Relaxed structures from a DFT study of S on Si's site at the single Shockley stacking fault (3,1) on (0001) in SiC (P63mc); 4H polytype

They can include metastable forms, forms that only their symmetry keeps from distorting, and reference structures, such as a clean host or a free molecule. Many lattices were held, and may come from another functional. Learned potentials proposed many of the starting structures, and made any amorphous part.

A periodic cell with the fault and a point defect at one site (144 C, 1 S and 143 Si atoms), relaxed in r2SCAN:
288
Lattice="9.2277 -5.3276 0 0 10.6552 0 -1.538 -0.8879 30.2142" pbc="T T T"
Si 4.614 -2.664 0.014
Si 7.69 -2.665 0.018
Si 0 -0.001 0.014
Si 3.075 -0.001 0.013
Si 6.153 -0.001 0.013
Si 1.537 2.663 0.013
Si 4.614 2.663 0.012
Si 7.691 2.663 0.013
Si 0.001 5.327 0.014
Si 3.076 5.328 0.013
Si 6.152 5.328 0.013
Si 1.538 7.991 0.018
C 4.615 -2.664 1.906
C 7.691 -2.664 1.908
C 0.001 0 1.906
C 3.077 0 1.905
C 6.153 0 1.905
C 1.539 2.663 1.905
C 4.615 2.664 1.904
C 7.691 2.663 1.905
C 0.002 5.327 1.906
C 3.077 5.328 1.905
C 6.153 5.328 1.905
C 1.539 7.991 1.908
Si 7.691 -4.44 2.526
Si 3.077 -1.776 2.526
Si 6.153 -1.776 2.526
Si 1.539 0.888 2.525
Si 4.615 0.888 2.524
Si 7.691 0.888 2.525
Si 0.001 3.552 2.526
Si 3.077 3.552 2.524
Si 6.153 3.552 2.524
Si 1.539 6.215 2.526
Si 4.615 6.216 2.525
Si 0.001 8.879 2.526
C 7.691 -4.44 4.411
C 3.077 -1.776 4.411
C 6.153 -1.776 4.411
C 1.539 0.888 4.411
C 4.615 0.888 4.41
C 7.691 0.888 4.411
C 0.001 3.552 4.411
C 3.077 3.552 4.41
C 6.153 3.552 4.41
C 1.539 6.215 4.411
C 4.615 6.216 4.411
C 0.001 8.88 4.411
Si 6.153 -3.552 5.038
Si 1.539 -0.888 5.038
Si 4.615 -0.888 5.038
Si 7.691 -0.888 5.037
Si 0.001 1.776 5.038
Si 3.077 1.776 5.037
Si 6.153 1.776 5.037
Si 1.539 4.44 5.038
Si 4.615 4.44 5.037
Si 7.691 4.44 5.038
Si 0.001 7.104 5.038
Si 3.077 7.104 5.038
C 6.153 -3.552 6.929
C 1.539 -0.888 6.929
C 4.615 -0.888 6.929
C 7.691 -0.888 6.929
C 0.001 1.776 6.929
C 3.077 1.776 6.929
C 6.153 1.776 6.929
C 1.539 4.44 6.929
C 4.615 4.44 6.929
C 7.691 4.44 6.929
C 0.001 7.103 6.929
C 3.077 7.103 6.929
Si 7.691 -4.44 7.549
Si 3.077 -1.776 7.548
Si 6.153 -1.776 7.549
Si 1.539 0.888 7.549
Si 4.615 0.888 7.549
Si 7.691 0.888 7.549
Si 0.001 3.552 7.548
Si 3.077 3.552 7.549
Si 6.153 3.552 7.548
Si 1.539 6.216 7.549
Si 4.615 6.216 7.549
Si 0.001 8.879 7.549
C 7.691 -4.439 9.435
C 3.077 -1.776 9.434
C 6.154 -1.776 9.435
C 1.539 0.888 9.435
C 4.616 0.888 9.435
C 7.692 0.888 9.435
C 0.001 3.552 9.434
C 3.078 3.553 9.435
C 6.154 3.552 9.434
C 1.54 6.217 9.435
C 4.616 6.217 9.435
C 0.001 8.88 9.435
Si 4.616 -2.662 10.062
Si 7.692 -2.664 10.062
Si 0 0 10.061
Si 3.078 0 10.06
Si 6.155 0 10.061
Si 1.539 2.665 10.06
Si 4.616 2.665 10.061
Si 7.691 2.664 10.062
Si 0.002 5.328 10.062
Si 3.078 5.33 10.061
Si 6.153 5.328 10.062
Si 1.539 7.993 10.062
C 4.617 -2.661 11.954
C 7.693 -2.664 11.954
C -0.001 -0.001 11.953
C 3.078 0 11.951
C 6.157 0 11.953
C 1.539 2.665 11.951
C 4.617 2.666 11.952
C 7.691 2.664 11.954
C 0.004 5.328 11.954
C 3.078 5.332 11.953
C 6.152 5.328 11.954
C 1.54 7.994 11.954
Si 7.689 -4.44 12.575
Si 3.078 -1.774 12.574
Si 6.156 -1.776 12.575
Si 1.538 0.888 12.567
Si 4.618 0.888 12.568
Si 7.695 0.888 12.575
Si 0.002 3.553 12.574
Si 3.078 3.555 12.568
Si 6.154 3.553 12.574
Si 1.54 6.219 12.575
Si 4.616 6.22 12.574
Si 0 8.879 12.575
C 7.687 -4.441 14.463
C 3.078 -1.774 14.463
C 6.159 -1.777 14.463
C 1.536 0.887 14.451
C 4.619 0.887 14.451
C 7.697 0.886 14.463
C 0.003 3.552 14.463
C 3.078 3.557 14.451
C 6.153 3.552 14.463
C 1.54 6.222 14.463
C 4.616 6.222 14.462
C -0.003 8.877 14.463
Si 6.154 -3.551 15.092
Si 1.533 -0.888 15.076
Si 4.623 -0.888 15.076
Si 7.693 -0.888 15.09
Si -0.003 1.771 15.076
Si 3.078 1.777 15.051
Si 6.158 1.771 15.076
Si 1.543 4.447 15.076
Si 4.613 4.447 15.076
Si 7.69 4.439 15.09
Si 0.002 7.104 15.091
Si 3.078 7.107 15.09
C 3.077 1.776 16.934
C 6.152 -3.551 16.987
C 1.529 -0.89 16.962
C 4.624 -0.89 16.962
C 7.694 -0.89 16.984
C -0.006 1.769 16.962
C 6.159 1.769 16.962
C 1.542 4.449 16.962
C 4.611 4.449 16.962
C 7.687 4.438 16.984
C 0.001 7.104 16.987
C 3.077 7.108 16.983
Si 3.076 -0.008 17.535
Si 1.531 2.668 17.535
Si 4.622 2.668 17.534
Si 4.613 -2.659 17.612
Si 7.695 -2.665 17.612
Si -0.001 -0.001 17.604
Si 6.154 -0.001 17.604
Si 7.685 2.662 17.612
Si 0.004 5.324 17.612
Si 3.076 5.33 17.604
Si 6.148 5.325 17.612
Si 1.539 7.996 17.612
C 3.075 0.027 19.423
C 1.561 2.649 19.423
C 4.589 2.649 19.422
C 7.707 -2.67 19.51
C 4.609 -2.646 19.511
C -0.004 -0.003 19.506
C 6.154 -0.002 19.506
C 7.671 2.658 19.51
C 0.013 5.314 19.51
C 3.075 5.33 19.506
C 6.137 5.314 19.51
C 1.542 8.009 19.51
S 3.075 1.775 19.966
Si 6.151 -3.553 20.152
Si 1.526 -0.874 20.16
Si 4.624 -0.874 20.16
Si 7.695 -0.892 20.152
Si 0.006 1.758 20.16
Si 6.144 1.758 20.16
Si 1.555 4.441 20.16
Si 4.595 4.441 20.16
Si 7.683 4.435 20.152
Si -0.001 7.103 20.152
Si 3.075 7.11 20.152
C 6.15 -3.553 22.042
C 1.547 -0.883 22.047
C 4.602 -0.882 22.046
C 7.685 -0.888 22.042
C 0.01 1.78 22.046
C 6.139 1.78 22.046
C 1.537 4.425 22.046
C 4.611 4.425 22.046
C 7.691 4.44 22.042
C -0.002 7.102 22.042
C 3.074 7.098 22.042
C 3.074 1.774 22.426
Si 4.609 -2.662 22.674
Si 7.692 -2.664 22.674
Si 0.005 0.002 22.676
Si 3.074 0.017 22.739
Si 6.144 0.002 22.675
Si 1.552 2.653 22.739
Si 4.596 2.653 22.739
Si 7.684 2.663 22.674
Si 0 5.322 22.674
Si 3.074 5.318 22.675
Si 6.149 5.322 22.674
Si 1.539 7.993 22.674
C 4.611 -2.67 24.561
C 7.685 -2.661 24.561
C 0.003 0.001 24.561
C 3.075 -0.04 24.622
C 6.147 0.001 24.561
C 1.504 2.681 24.622
C 4.645 2.681 24.622
C 7.692 2.666 24.561
C -0.007 5.327 24.561
C 3.075 5.322 24.561
C 6.156 5.327 24.561
C 1.538 7.985 24.561
Si 7.691 -4.437 25.192
Si 3.074 -1.795 25.221
Si 6.146 -1.777 25.192
Si 1.54 0.889 25.21
Si 4.609 0.888 25.21
Si 7.686 0.89 25.192
Si 3.075 3.546 25.209
Si -0.017 3.559 25.221
Si 6.166 3.559 25.221
Si 1.534 6.21 25.192
Si 4.615 6.21 25.192
Si 0.003 8.878 25.192
C 7.691 -4.437 27.087
C 3.075 -1.792 27.108
C 6.147 -1.777 27.087
C 1.536 0.886 27.101
C 4.615 0.886 27.101
C 7.687 0.89 27.087
C -0.014 3.558 27.108
C 3.075 3.552 27.1
C 6.164 3.558 27.107
C 1.535 6.211 27.087
C 4.616 6.211 27.087
C 0.004 8.878 27.087
Si 4.614 -2.671 27.717
Si 7.684 -2.663 27.717
Si 0 -0.001 27.713
Si 3.076 -0.006 27.715
Si 6.151 -0.001 27.713
Si 1.534 2.665 27.715
Si 4.617 2.665 27.715
Si 7.695 2.665 27.717
Si -0.005 5.33 27.717
Si 3.076 5.326 27.713
Si 6.156 5.33 27.717
Si 1.537 7.984 27.717
C 4.616 -2.666 29.602
C 7.687 -2.666 29.602
C -0.001 -0.002 29.599
C 3.076 -0.002 29.601
C 6.154 -0.002 29.599
C 1.537 2.664 29.601
C 4.615 2.664 29.601
C 7.693 2.662 29.602
C 0 5.33 29.602
C 3.076 5.329 29.599
C 6.152 5.33 29.602
C 1.536 7.989 29.602

A periodic cell with the fault and a point defect at one site (144 C, 1 S and 143 Si atoms), relaxed in r2SCAN:
288
Lattice="9.2277 -5.3276 0 0 10.6552 0 -1.538 -0.8879 30.2142" pbc="T T T"
Si 4.619 -2.667 0
Si 7.696 -2.666 0
Si 0.005 -0.002 0
Si 3.08 -0.002 0
Si 6.156 -0.002 0
Si 1.543 2.662 -0.001
Si 4.618 2.662 0
Si 7.694 2.662 0
Si 0.005 5.325 -0.001
Si 3.081 5.325 -0.001
Si 6.156 5.326 0
Si 1.543 7.988 0
C 4.617 -2.665 1.893
C 7.693 -2.664 1.892
C 0.003 -0.001 1.893
C 3.078 -0.001 1.893
C 6.154 -0.001 1.893
C 1.541 2.663 1.892
C 4.616 2.663 1.893
C 7.692 2.663 1.893
C 0.003 5.327 1.892
C 3.078 5.327 1.892
C 6.154 5.327 1.893
C 1.541 7.99 1.892
Si 7.692 -4.44 2.517
Si 3.078 -1.777 2.517
Si 6.154 -1.776 2.517
Si 1.54 0.887 2.517
Si 4.616 0.887 2.517
Si 7.692 0.887 2.517
Si 0.002 3.551 2.517
Si 3.078 3.551 2.518
Si 6.154 3.551 2.517
Si 1.54 6.215 2.518
Si 4.616 6.215 2.518
Si 0.002 8.879 2.517
C 7.69 -4.439 4.404
C 3.076 -1.776 4.403
C 6.152 -1.776 4.403
C 1.538 0.888 4.404
C 4.614 0.888 4.404
C 7.69 0.888 4.403
C 0 3.552 4.404
C 3.076 3.552 4.404
C 6.151 3.552 4.403
C 1.538 6.216 4.404
C 4.614 6.216 4.404
C 0 8.88 4.403
Si 6.151 -3.551 5.036
Si 1.537 -0.887 5.035
Si 4.613 -0.887 5.035
Si 7.689 -0.887 5.036
Si -0.001 1.777 5.036
Si 3.075 1.776 5.036
Si 6.151 1.776 5.035
Si 1.537 4.44 5.036
Si 4.613 4.44 5.036
Si 7.689 4.44 5.035
Si -0.001 7.104 5.036
Si 3.075 7.104 5.035
C 6.149 -3.55 6.928
C 1.535 -0.887 6.928
C 4.611 -0.886 6.927
C 7.686 -0.886 6.928
C -0.003 1.777 6.928
C 3.073 1.777 6.928
C 6.149 1.777 6.927
C 1.535 4.441 6.928
C 4.611 4.441 6.928
C 7.686 4.441 6.927
C -0.003 7.105 6.928
C 3.073 7.105 6.928
Si 7.686 -4.438 7.553
Si 3.073 -1.774 7.553
Si 6.148 -1.774 7.553
Si 1.535 0.889 7.553
Si 4.611 0.89 7.553
Si 7.686 0.89 7.553
Si -0.004 3.553 7.553
Si 3.073 3.553 7.553
Si 6.148 3.553 7.553
Si 1.534 6.217 7.553
Si 4.61 6.218 7.553
Si -0.004 8.881 7.552
C 7.684 -4.437 9.439
C 3.072 -1.773 9.439
C 6.146 -1.773 9.44
C 1.533 0.891 9.439
C 4.609 0.891 9.439
C 7.684 0.891 9.44
C -0.005 3.555 9.439
C 3.071 3.554 9.439
C 6.147 3.554 9.439
C 1.533 6.219 9.439
C 4.608 6.218 9.439
C -0.005 8.883 9.439
Si 4.609 -2.661 10.072
Si 7.684 -2.66 10.07
Si -0.005 0.003 10.071
Si 3.071 0.003 10.072
Si 6.146 0.003 10.073
Si 1.533 2.667 10.071
Si 4.609 2.666 10.072
Si 7.685 2.667 10.072
Si -0.006 5.331 10.07
Si 3.07 5.33 10.071
Si 6.145 5.33 10.07
Si 1.533 7.996 10.07
C 4.607 -2.661 11.967
C 7.681 -2.659 11.962
C -0.007 0.006 11.963
C 3.07 0.005 11.965
C 6.144 0.005 11.968
C 1.531 2.668 11.963
C 4.607 2.667 11.965
C 7.684 2.669 11.967
C -0.008 5.333 11.962
C 3.068 5.332 11.963
C 6.142 5.33 11.961
C 1.532 8 11.961
Si 7.678 -4.436 12.583
Si 3.069 -1.77 12.59
Si 6.144 -1.771 12.592
Si 1.532 0.893 12.589
Si 4.606 0.893 12.594
Si 7.683 0.893 12.592
Si -0.009 3.557 12.587
Si 3.068 3.555 12.589
Si 6.144 3.555 12.59
Si 1.529 6.225 12.583
Si 4.605 6.217 12.59
Si -0.006 8.887 12.59
C 7.672 -4.437 14.464
C 3.069 -1.769 14.48
C 6.143 -1.77 14.482
C 1.529 0.894 14.476
C 4.602 0.896 14.485
C 7.681 0.894 14.482
C -0.009 3.558 14.47
C 3.066 3.557 14.476
C 6.143 3.555 14.48
C 1.527 6.23 14.464
C 4.602 6.217 14.481
C -0.006 8.89 14.481
Si 6.14 -3.549 15.103
Si 1.533 -0.878 15.106
Si 4.606 -0.881 15.108
Si 7.685 -0.885 15.107
Si -0.019 1.776 15.09
Si 3.06 1.786 15.112
Si 6.142 1.78 15.108
Si 4.603 4.44 15.106
Si 7.68 4.448 15.102
Si 1.529 4.457 15.09
Si -0.008 7.113 15.104
Si 3.064 7.109 15.102
C 6.135 -3.549 16.99
C 1.537 -0.876 17.004
C 4.603 -0.878 17.004
C 7.685 -0.885 16.995
C -0.032 1.766 16.954
C 3.041 1.796 17.014
C 6.138 1.781 17.004
C 4.603 4.435 17.004
C 7.678 4.447 16.991
C 1.53 4.472 16.954
C -0.011 7.117 16.99
C 3.064 7.11 16.991
Si 4.6 -2.663 17.62
Si 7.682 -2.665 17.627
Si -0.01 0.015 17.613
Si 3.069 0.029 17.612
Si 6.151 0.001 17.623
Si 1.452 2.713 17.625
Si 4.585 2.656 17.612
Si 7.682 2.675 17.62
Si -0.004 5.335 17.627
Si 3.057 5.329 17.613
Si 6.139 5.33 17.619
Si 1.53 8.002 17.619
C 1.189 2.865 19.368
C 4.588 -2.677 19.514
C 7.6 -2.677 19.518
C -0.011 0.019 19.51
C 6.158 -0.004 19.519
C 7.688 2.693 19.514
C 3.053 5.328 19.509
C 6.122 5.305 19.516
C -0.034 5.412 19.518
C 1.542 8.028 19.516
C 3.143 -0.008 19.555
C 4.654 2.61 19.555
Si 6.107 -3.568 20.143
Si 7.697 -0.892 20.13
Si -0.049 1.819 20.101
Si 1.476 4.46 20.101
Si 7.68 4.453 20.142
Si -0.009 7.15 20.144
Si 3.059 7.105 20.142
Si 1.518 -0.859 20.155
Si 4.661 -0.928 20.162
S 3.273 1.662 20.227
Si 6.21 1.754 20.162
Si 4.578 4.442 20.155
C 6.15 -3.567 22.039
C 1.55 -0.882 22.043
C 4.64 -0.913 22.047
C 7.701 -0.895 22.032
C 3.157 1.728 22.035
C 0.001 1.771 22.013
C 6.185 1.765 22.047
C 1.542 4.44 22.013
C 4.614 4.425 22.043
C 7.696 4.438 22.038
C 0.012 7.111 22.04
C 3.08 7.098 22.038
Si 7.697 -2.672 22.649
Si 1.533 2.666 22.603
Si 0.01 5.325 22.65
Si 4.623 -2.686 22.67
Si 3.108 -0.053 22.681
Si 0.004 0.008 22.656
Si 6.174 -0.013 22.669
Si 4.675 2.661 22.681
Si 7.713 2.666 22.67
Si 3.071 5.319 22.656
Si 6.159 5.321 22.663
Si 1.547 7.988 22.663
C 7.699 -2.671 24.541
C 0.009 -0.003 24.544
C 1.561 2.65 24.51
C 0.01 5.323 24.541
C 3.083 5.321 24.544
C 4.623 -2.673 24.554
C 3.09 -0.008 24.553
C 6.165 -0.008 24.553
C 4.628 2.655 24.553
C 7.702 2.66 24.555
C 6.159 5.32 24.55
C 1.548 7.988 24.55
Si 7.699 -4.444 25.177
Si 3.086 -1.788 25.186
Si 6.164 -1.785 25.18
Si 1.547 0.883 25.17
Si 4.629 0.879 25.184
Si 7.703 0.882 25.18
Si 0.014 3.543 25.16
Si 3.084 3.546 25.17
Si 6.167 3.548 25.186
Si 1.546 6.21 25.177
Si 4.621 6.207 25.181
Si 0.011 8.877 25.181
C 7.697 -4.445 27.07
C 3.084 -1.78 27.075
C 6.16 -1.781 27.073
C 1.546 0.885 27.065
C 4.622 0.883 27.074
C 7.698 0.883 27.073
C 0.012 3.545 27.06
C 3.083 3.546 27.065
C 6.16 3.547 27.075
C 1.546 6.212 27.07
C 4.621 6.21 27.073
C 0.008 8.876 27.073
Si 4.622 -2.669 27.698
Si 7.7 -2.668 27.692
Si 0.008 -0.003 27.695
Si 3.083 -0.004 27.696
Si 6.161 -0.005 27.697
Si 1.546 2.659 27.693
Si 4.62 2.66 27.696
Si 7.698 2.659 27.698
Si 0.009 5.321 27.692
Si 3.082 5.322 27.695
Si 6.159 5.324 27.698
Si 1.545 7.987 27.698
C 4.619 -2.666 29.584
C 7.696 -2.666 29.58
C 0.006 -0.002 29.582
C 3.081 -0.002 29.583
C 6.157 -0.003 29.583
C 1.543 2.661 29.58
C 4.618 2.662 29.582
C 7.695 2.661 29.584
C 0.006 5.324 29.58
C 3.081 5.324 29.582
C 6.157 5.325 29.583
C 1.543 7.989 29.583

A periodic cell with the fault and a point defect at one site (144 C, 1 S and 143 Si atoms), relaxed in r2SCAN:
288
Lattice="9.2277 -5.3276 0 0 10.6552 0 -1.538 -0.8879 30.2142" pbc="T T T"
Si 7.683 -2.67 0
Si 3.07 -0.005 0
Si 6.145 -0.005 0
Si 9.22 -0.005 0
Si 1.532 2.659 0
Si 4.608 2.659 0
Si 7.683 2.659 0
Si 3.069 5.323 0
Si 6.145 5.322 0
Si 9.221 5.322 0
Si 1.53 7.987 0
Si 4.607 7.985 0
C 4.608 -2.669 1.893
C 7.684 -2.669 1.892
C -0.005 -0.004 1.892
C 3.071 -0.004 1.892
C 6.147 -0.004 1.893
C 1.533 2.66 1.893
C 4.609 2.66 1.893
C 7.684 2.66 1.892
C -0.006 5.323 1.893
C 3.071 5.323 1.893
C 6.147 5.323 1.892
C 1.532 7.987 1.892
Si 7.685 -4.444 2.517
Si 3.071 -1.78 2.517
Si 6.147 -1.78 2.517
Si 1.533 0.884 2.517
Si 4.609 0.884 2.517
Si 7.685 0.884 2.517
Si -0.005 3.547 2.517
Si 3.071 3.548 2.517
Si 6.147 3.548 2.517
Si 1.533 6.211 2.517
Si 4.609 6.211 2.517
Si -0.005 8.875 2.517
C 7.686 -4.443 4.403
C 3.072 -1.779 4.403
C 6.148 -1.779 4.403
C 1.535 0.885 4.403
C 4.611 0.885 4.403
C 7.686 0.885 4.403
C -0.003 3.549 4.403
C 3.073 3.549 4.403
C 6.149 3.549 4.404
C 1.534 6.213 4.403
C 4.611 6.212 4.403
C -0.003 8.876 4.403
Si 6.149 -3.555 5.035
Si 1.535 -0.891 5.035
Si 4.611 -0.891 5.035
Si 7.687 -0.891 5.035
Si -0.003 1.773 5.035
Si 3.073 1.773 5.035
Si 6.149 1.773 5.035
Si 1.535 4.437 5.035
Si 4.611 4.437 5.035
Si 7.687 4.437 5.035
Si -0.003 7.101 5.035
Si 3.073 7.1 5.035
C 6.152 -3.553 6.927
C 1.537 -0.889 6.927
C 4.613 -0.889 6.927
C 7.69 -0.889 6.927
C 0 1.775 6.927
C 3.075 1.775 6.928
C 6.151 1.775 6.928
C 1.538 4.439 6.927
C 4.613 4.439 6.928
C 7.689 4.439 6.928
C 0 7.103 6.927
C 3.076 7.102 6.927
Si 7.69 -4.44 7.553
Si 3.076 -1.777 7.552
Si 6.152 -1.777 7.552
Si 1.538 0.887 7.552
Si 4.614 0.887 7.553
Si 7.69 0.887 7.553
Si 0 3.551 7.552
Si 3.076 3.551 7.553
Si 6.152 3.551 7.553
Si 1.538 6.215 7.552
Si 4.614 6.215 7.553
Si 0 8.879 7.553
C 7.694 -4.438 9.439
C 3.078 -1.774 9.438
C 6.155 -1.774 9.438
C 1.541 0.889 9.439
C 4.617 0.889 9.439
C 7.694 0.889 9.439
C 0.003 3.552 9.438
C 3.079 3.553 9.439
C 6.155 3.553 9.439
C 1.542 6.217 9.438
C 4.617 6.218 9.439
C 0.004 8.881 9.439
Si 4.618 -2.66 10.069
Si 7.693 -2.661 10.072
Si 0.004 0.002 10.073
Si 3.079 0.002 10.071
Si 6.156 0.002 10.07
Si 1.541 2.665 10.071
Si 4.618 2.666 10.07
Si 7.695 2.666 10.07
Si 0.005 5.328 10.069
Si 3.08 5.329 10.07
Si 6.157 5.33 10.07
Si 1.542 7.993 10.072
C 4.62 -2.656 11.961
C 7.695 -2.659 11.966
C 0.007 0.004 11.967
C 3.081 0.004 11.964
C 6.158 0.005 11.963
C 1.544 2.667 11.964
C 4.621 2.668 11.963
C 7.698 2.668 11.962
C 0.009 5.329 11.961
C 3.084 5.331 11.963
C 6.16 5.333 11.962
C 1.544 7.994 11.966
Si 7.697 -4.435 12.592
Si 3.082 -1.771 12.59
Si 6.157 -1.769 12.59
Si 1.546 0.892 12.593
Si 4.619 0.893 12.589
Si 7.701 0.891 12.583
Si 0.007 3.555 12.59
Si 3.083 3.554 12.588
Si 6.16 3.557 12.586
Si 1.547 6.216 12.59
Si 4.622 6.224 12.583
Si 0.007 8.883 12.592
C 7.698 -4.434 14.481
C 3.082 -1.769 14.48
C 6.158 -1.766 14.48
C 1.55 0.895 14.484
C 4.622 0.894 14.475
C 7.707 0.891 14.464
C 0.009 3.555 14.48
C 3.085 3.557 14.475
C 6.16 3.557 14.47
C 1.55 6.216 14.48
C 4.625 6.23 14.464
C 0.009 8.884 14.482
Si 6.159 -3.543 15.103
Si 1.546 -0.881 15.107
Si 4.618 -0.878 15.105
Si 7.699 -0.879 15.101
Si 0.009 1.78 15.107
Si 3.092 1.786 15.111
Si 6.171 1.776 15.09
Si 1.549 4.439 15.105
Si 7.694 4.443 15.106
Si 4.623 4.457 15.09
Si 0.011 7.106 15.103
Si 3.088 7.108 15.101
C 6.162 -3.538 16.99
C 1.549 -0.878 17.004
C 4.614 -0.876 17.004
C 7.701 -0.881 16.991
C 0.014 1.781 17.004
C 3.111 1.797 17.013
C 6.183 1.766 16.953
C 1.548 4.435 17.004
C 7.694 4.443 16.995
C 4.621 4.473 16.953
C 0.017 7.106 16.99
C 3.087 7.11 16.991
Si 4.622 -2.654 17.619
Si 7.697 -2.652 17.62
Si 0 0 17.623
Si 3.082 0.029 17.612
Si 6.162 0.016 17.613
Si 1.566 2.656 17.612
Si 4.699 2.714 17.624
Si 7.697 2.663 17.627
Si 0.012 5.33 17.619
Si 3.094 5.329 17.613
Si 6.155 5.335 17.627
Si 1.551 7.992 17.62
C 4.963 2.866 19.367
C 4.608 -2.628 19.516
C 7.69 -2.635 19.514
C -0.008 -0.004 19.519
C 6.162 0.019 19.51
C 7.778 2.651 19.518
C 0.028 5.305 19.516
C 3.097 5.327 19.51
C 6.185 5.411 19.518
C 1.563 7.978 19.514
C 3.007 -0.009 19.555
C 1.496 2.61 19.555
Si 6.159 -3.506 20.143
Si 7.698 -0.875 20.142
Si 6.2 1.819 20.1
Si 7.68 4.434 20.13
Si 4.675 4.46 20.101
Si 0.043 7.087 20.143
Si 3.091 7.105 20.142
Si 1.488 -0.928 20.162
Si 4.632 -0.859 20.155
S 2.878 1.662 20.227
Si -0.06 1.754 20.162
Si 1.572 4.442 20.155
C 6.137 -3.545 22.039
C 1.509 -0.914 22.047
C 4.599 -0.883 22.043
C 7.681 -0.891 22.038
C 2.993 1.727 22.035
C -0.036 1.763 22.047
C 6.148 1.77 22.013
C 1.535 4.424 22.043
C 4.607 4.439 22.013
C 7.676 4.431 22.031
C -0.001 7.087 22.039
C 3.069 7.097 22.038
Si 4.616 2.665 22.604
Si 7.68 2.654 22.65
Si 6.139 5.323 22.65
Si 4.602 -2.669 22.664
Si 7.663 -2.663 22.67
Si 3.041 -0.054 22.681
Si -0.025 -0.015 22.669
Si 6.145 0.006 22.656
Si 1.474 2.66 22.681
Si -0.01 5.32 22.664
Si 3.078 5.318 22.656
Si 1.526 7.968 22.67
C 6.141 -0.005 24.545
C 4.588 2.648 24.51
C 7.678 2.655 24.541
C 3.067 5.319 24.545
C 6.139 5.321 24.541
C 4.601 -2.669 24.55
C 7.675 -2.669 24.555
C -0.015 -0.01 24.553
C 3.059 -0.01 24.553
C 1.521 2.653 24.553
C -0.01 5.318 24.551
C 1.526 7.98 24.555
Si 7.674 -4.448 25.181
Si 3.063 -1.789 25.186
Si 6.138 -1.78 25.181
Si 1.52 0.877 25.185
Si 4.602 0.881 25.17
Si 7.678 0.882 25.177
Si -0.017 3.546 25.186
Si 3.065 3.544 25.17
Si 6.135 3.541 25.161
Si 1.528 6.204 25.181
Si 4.603 6.208 25.177
Si -0.014 8.869 25.181
C 7.679 -4.447 27.073
C 3.066 -1.783 27.075
C 6.141 -1.781 27.073
C 1.527 0.881 27.074
C 4.603 0.882 27.066
C 7.681 0.881 27.071
C -0.01 3.545 27.076
C 3.067 3.544 27.065
C 6.138 3.543 27.06
C 1.529 6.207 27.073
C 4.604 6.21 27.071
C -0.01 8.872 27.073
Si 4.605 -2.67 27.698
Si 7.679 -2.671 27.698
Si -0.011 -0.007 27.698
Si 3.067 -0.006 27.696
Si 6.142 -0.005 27.695
Si 1.529 2.657 27.696
Si 4.604 2.657 27.693
Si 7.678 2.657 27.693
Si -0.009 5.321 27.698
Si 3.068 5.32 27.695
Si 6.141 5.319 27.693
Si 1.528 7.984 27.698
C 4.607 -2.67 29.584
C 7.683 -2.669 29.584
C -0.007 -0.005 29.583
C 3.07 -0.005 29.583
C 6.144 -0.005 29.582
C 1.532 2.659 29.583
C 4.607 2.658 29.58
C 7.681 2.659 29.58
C -0.007 5.322 29.584
C 3.069 5.321 29.582
C 6.145 5.321 29.58
C 1.531 7.986 29.584
